Relaxed crystal structures

Cs5AgTi6Se27 (P31c), relaxed in r2SCAN+rVV10:
{"group": "P31c", "cell": {"a": 13.586, "c": 13.947}, "sites": [["Cs", "2b", "1/3", "2/3", 0], ["Cs", "2b", "1/3", "2/3", 0.3641], ["Cs", "6c", 0.0303, 0.3816, 0.155], ["Ag", "2a", 0, 0, 0.4175], ["Ti", "6c", 0.0105, 0.6855, 0.0474], ["Ti", "6c", 0.0158, 0.6768, 0.3075], ["Se", "6c", 0.0131, 0.5314, 0.4329], ["Se", "6c", 0.0828, 0.8904, 0.3003], ["Se", "6c", 0.0924, 0.8962, 0.0337], ["Se", "6c", 0.1153, 0.8022, 0.6791], ["Se", "6c", 0.1286, 0.5944, 0.8118], ["Se", "6c", 0.1377, 0.6739, 0.1738], ["Se", "6c", 0.1592, 0.8099, 0.9253], ["Se", "6c", 0.1581, 0.8231, 0.4208], ["Se", "6c", 0.1871, 0.6989, 0.5938]]}

Cs2Se3 (Cmc21), relaxed in r2SCANh:
{"group": "Cmc2_1", "cell": {"a": 8.073, "b": 11.578, "c": 8.365}, "sites": [["Cs", "4a", 0, 0.0791, 0], ["Cs", "4a", 0, 0.4012, 0.2229], ["Se", "4a", 0, 0.2916, 0.6835], ["Se", "8b", 0.2324, 0.3362, 0.8449]]}

Ag8Se (Cmmm), relaxed in r2SCAN+rVV10:
{"group": "Cmmm", "cell": {"a": 4.107, "b": 19.62, "c": 4.092}, "sites": [["Ag", "4i", 0, 0.1982, 0], ["Ag", "4i", 0, 0.4044, 0], ["Ag", "4j", 0, 0.0959, 0.5], ["Ag", "4j", 0, 0.3013, 0.5], ["Se", "2a", 0, 0, 0]]}
